Relaxed surfaces of BeV2O6 (I41/acd)

Miller indices refer to the conventional cell with roughly a = 10.4 Å, c = 11.0 Å. A slab's termination, or an adsorbate's site, needn't be the most stable one. Unless it was free, the lattice is the bulk crystal's, which may come from another functional.

A (110) slab (8 Be, 48 O and 16 V atoms), relaxed in PBEsol:
72
Lattice="9.1681 0 0 -2.6202 8.7857 0 0 0 30.8164" pbc="T T F"
O 5.15 2.455 7.211
O 5.982 6.33 7.211
V 5.549 2.669 8.721
V 5.583 6.116 8.721
O 7.1 2.013 9.003
O 4.032 6.773 9.003
O 5.566 4.393 9.124
O 4.344 1.81 9.803
O 6.788 6.976 9.803
Be 8.088 2.033 10.137
Be 3.044 6.753 10.137
O 2.292 0 10.495
O 8.785 0.767 10.66
O 2.347 8.018 10.66
V 3.928 0.532 10.866
V -1.964 8.254 10.866
O -0.822 3.338 10.97
O 2.786 5.448 10.97
O 4.001 1.065 12.442
O -2.037 7.721 12.442
V -0.672 3.87 12.543
V 2.636 4.916 12.543
O 3.655 3.647 12.805
O 7.477 5.138 12.805
O 0.982 4.393 12.86
Be 3.941 2.223 13.541
Be 7.191 6.563 13.541
O 8.044 2.551 13.611
O 3.088 6.235 13.611
O 6.876 0 14.273
O 5.344 2.311 14.369
O 5.788 6.475 14.369
V 6.867 1.723 14.644
O 2.724 1.964 14.598
O -0.76 6.821 14.598
V 4.265 7.063 14.644
V 2.283 1.723 16.173
O 7.308 1.964 16.218
O 3.824 6.821 16.218
V -0.319 7.063 16.173
O 0.76 2.311 16.447
O 1.204 6.475 16.447
O 2.292 0 16.543
O 3.459 2.551 17.205
O -1.496 6.235 17.205
Be -0.643 2.223 17.276
Be 2.607 6.563 17.276
O -0.929 3.647 18.012
O 5.566 4.393 17.956
O 2.893 5.138 18.012
V 3.912 3.87 18.273
V 7.22 4.916 18.273
O 8.585 1.065 18.374
O 2.547 7.721 18.374
O 3.762 3.338 19.846
O 7.37 5.448 19.846
V 8.512 0.532 19.951
V 2.62 8.254 19.951
O 4.201 0.767 20.157
O -2.237 8.018 20.157
O 6.876 0 20.322
Be 3.504 2.033 20.679
Be -1.54 6.753 20.679
O -0.24 1.81 21.013
O 2.204 6.976 21.013
O 0.982 4.393 21.692
O 2.516 2.013 21.813
O -0.552 6.773 21.813
V 0.965 2.669 22.095
V 0.999 6.116 22.095
O 0.566 2.455 23.605
O 1.398 6.33 23.605

A (100) slab (8 Be, 48 O and 16 V atoms), relaxed in PBEsol with the first 24 atoms held:
72
Lattice="10.396 0 0 0 10.9574 0 0 0 24.956" pbc="T T F"
O 2.782 0.442 11.343
O 7.614 5.036 11.343
O 2.416 5.921 11.343
O 7.98 10.515 11.343
V 0 2.739 11.529
V 5.198 8.218 11.529
O 1.282 2.297 12.478
O 9.114 3.182 12.478
O 3.916 7.776 12.478
O 6.48 8.66 12.478
Be 2.599 1.37 12.661
Be 7.797 4.109 12.661
Be 2.599 6.848 12.661
Be 7.797 9.588 12.661
O 3.916 2.297 12.843
O 6.48 3.182 12.843
O 1.282 7.776 12.843
O 9.114 8.66 12.843
V 5.198 2.739 13.792
V 0 8.218 13.792
O 2.416 0.442 13.978
O 7.98 5.036 13.978
O 2.782 5.921 13.978
O 7.614 10.515 13.978
O 6.258 2.728 7.927
O 1.06 8.229 7.927
O 4.003 4.292 8.033
O 9.201 6.666 8.033
O 8.711 3.74 8.206
Be 8.479 5.204 8.205
Be 3.281 5.754 8.205
O 3.513 7.217 8.206
Be 7.823 2.565 8.313
Be 2.625 8.392 8.313
O 1.827 5.378 8.744
O 7.025 5.579 8.744
V 4.873 3.048 8.777
V 10.071 7.909 8.777
O 7.994 1.091 8.985
O 2.796 9.866 8.985
O 4.169 1.435 9.204
O 9.367 9.522 9.204
V 8.848 0.079 10.016
V 3.65 10.879 10.016
V 6.41 5.305 10.246
V 1.212 5.653 10.246
O 5.392 3.834 10.254
O 0.194 7.123 10.254
O 10.06 1.224 10.611
O 0.346 4.172 10.603
O 5.544 6.786 10.603
O 4.862 9.734 10.611
O 4.806 4.145 14.738
O 10.004 6.812 14.738
O 5.765 1.385 14.855
O 0.567 9.572 14.855
V 9.067 5.281 15.219
V 3.869 5.677 15.219
V 6.95 0.227 15.319
V 1.752 10.731 15.319
O 9.76 3.572 15.565
O 4.562 7.385 15.565
O 0.843 1.021 16.131
O 8.26 1.057 16.145
O 3.062 9.9 16.145
O 6.041 9.936 16.131
V 9.759 2.06 16.423
V 4.561 8.897 16.423
O 3.023 5.271 16.49
O 8.221 5.687 16.49
O 9.769 2.388 17.957
O 4.571 8.57 17.957
